Relaxed surfaces of AlCSiN (Pmc21)

Miller indices refer to the conventional cell with roughly a = 3.1 Å, b = 5.4 Å, c = 5.0 Å. A slab's termination, or an adsorbate's site, needn't be the most stable one. Unless it was free, the lattice is the bulk crystal's, which may come from another functional.

A (010) slab (6 Al, 6 C, 6 N and 6 Si atoms), relaxed in r2SCAN:
24
Lattice="3.0931 0 0 0 4.9793 0 0 0 28.5036" pbc="T T F"
N 1.547 3.158 7.086
Si 1.547 4.781 7.33
C 0 0.563 7.815
Al 0 2.511 7.861
Al 0 0.017 9.801
C 0 3.015 9.853
N 1.547 0.658 10.747
Si 1.547 2.495 10.668
N 1.547 3.148 12.363
Si 1.547 4.969 12.435
C 0 0.534 13.247
Al 0 2.518 13.339
Al 0 0.028 15.165
C 0 3.023 15.257
N 1.547 0.658 16.141
Si 1.547 2.479 16.068
Si 1.547 0.005 17.835
N 1.547 3.148 17.757
C 0 0.525 18.651
Al 0 2.506 18.703
Al 0 0.022 20.643
C 0 3.053 20.689
Si 1.547 2.291 21.173
N 1.547 0.669 21.417
